Relaxed point defects in MnTa3O6 (Immm)

Each is one defect in a periodic cell, named by the atoms that it adds and removes. Nearby atoms may have rearranged, and its site needn't be the most stable one. Unless it was free, the lattice is the bulk crystal's, which may come from another functional.

One O vacancy (Mn12O71Ta36, net moment 0.3 μB), relaxed in r2SCAN:
119
Lattice="0 10.1019 6.4955 0 0.0066 -13.0013 -10.6436 -5.051 -3.2478" pbc="T T T"
Ta -10.514 -4.876 -14.284
Ta -9.047 -2.841 -13.126
O -3.516 -1.568 -13.002
O -10.634 -1.538 -12.887
O -5.699 -1.352 -11.57
O -8.49 1.384 -11.565
O -5.774 1.443 -11.568
O -8.472 -1.317 -11.547
O -1.581 1.275 -11.544
Mn -10.472 -0.011 -11.4
Mn -3.349 -0.005 -11.417
O -9.24 -3.618 -11.195
Ta -7.077 0.022 -11.031
Ta -1.535 2.236 -9.762
Ta -8.659 -2.208 -9.745
Ta -5.44 -2.163 -9.732
O -10.63 -1.492 -9.735
O -3.528 -1.437 -9.737
O -10.624 1.497 -9.742
O -3.551 1.502 -9.705
Ta -5.483 2.245 -9.737
Ta -8.669 2.256 -9.741
O -7.097 3.494 -9.736
Ta -7.079 0.021 -8.45
O -9.186 -3.662 -8.278
O -9.225 3.696 -8.257
O -4.883 3.678 -8.326
O -2.177 3.673 -8.318
O -4.891 6.454 -8.328
O -2.172 6.468 -8.324
Mn -10.43 -0.017 -8.078
Mn -3.327 0.015 -8.061
Mn -7.415 5.121 -8.085
Ta -10.612 -5.03 -7.925
O -5.713 -1.359 -7.9
O -8.482 -1.319 -7.936
O -8.488 1.384 -7.917
O -5.755 1.428 -7.901
O -1.381 1.395 -7.917
Ta -3.528 5.071 -7.797
O -3.535 -1.59 -6.479
O -3.547 1.61 -6.492
Ta -9.122 2.809 -6.457
Ta -5.177 2.874 -6.506
Ta -1.95 2.866 -6.488
O -7.095 3.599 -6.451
O -7.055 6.588 -6.489
Ta -5.136 7.282 -6.5
Ta -1.901 7.285 -6.498
Ta -9.051 -2.842 -6.34
Ta -10.516 -4.881 -5.196
Ta -3.526 5.067 -5.196
O -5.709 -1.376 -5.073
O -8.527 1.278 -5.083
O -5.74 1.369 -5.093
O -1.327 1.426 -5.084
Ta -10.586 5.077 -5.06
O -1.305 8.732 -5.065
O -8.543 -1.499 -4.864
Mn -10.475 -0.097 -4.893
Mn -3.743 0.022 -4.922
Mn -6.882 5.069 -4.816
O -4.943 3.693 -4.661
O -2.205 3.66 -4.657
O -4.92 6.443 -4.656
O -2.183 6.471 -4.669
O -9.285 3.613 -4.629
Ta -7.104 -0.048 -4.515
O -3.568 -1.454 -3.251
O -3.558 1.472 -3.289
Ta -8.656 2.177 -3.251
O -0.002 3.504 -3.338
Ta -1.497 7.889 -3.258
O -10.157 -4.445 -3.239
Ta -9.099 -2.855 -3.246
Ta -5.46 -2.244 -3.234
Ta -5.529 2.175 -3.233
Ta -1.553 2.218 -3.243
O -7.096 3.467 -3.246
O -0.003 6.545 -3.23
O -7.061 6.666 -3.25
Ta -7.107 -0.059 -1.947
O -2.184 3.635 -1.828
O -9.225 3.652 -1.846
O -4.914 3.662 -1.831
O -2.182 6.444 -1.828
O -4.892 6.452 -1.835
Mn -7.268 5.074 -1.671
O -8.556 -1.504 -1.611
Mn -10.476 -0.096 -1.598
Mn -3.318 -0.025 -1.591
O -1.571 1.273 -1.451
O -5.75 -1.406 -1.404
O -8.542 1.283 -1.418
O -5.835 1.42 -1.404
O -1.386 8.741 -1.404
Ta -3.539 5.047 -1.311
O -3.646 1.574 -0.013
Ta -9.127 2.801 -0.018
Ta -2.039 2.782 0.002
Ta -5.206 2.873 0.006
O -0.1 3.479 0.003
O -7.112 3.618 -0.021
O -0.006 6.469 -0.004
O -7.057 6.589 0.01
Ta -1.926 7.243 0.006
Ta -5.142 7.258 -0.004
Ta -3.539 5.05 1.307
O -1.325 8.692 1.4
Mn -7.408 5.125 1.615
O -2.167 3.646 1.831
O -9.236 3.683 1.779
O -4.89 3.666 1.841
O -4.904 6.437 1.831
O -2.182 6.434 1.834
O -0.01 6.543 3.239
Ta -1.503 7.888 3.25
O -7.166 6.611 3.262
O -1.318 8.731 5.064
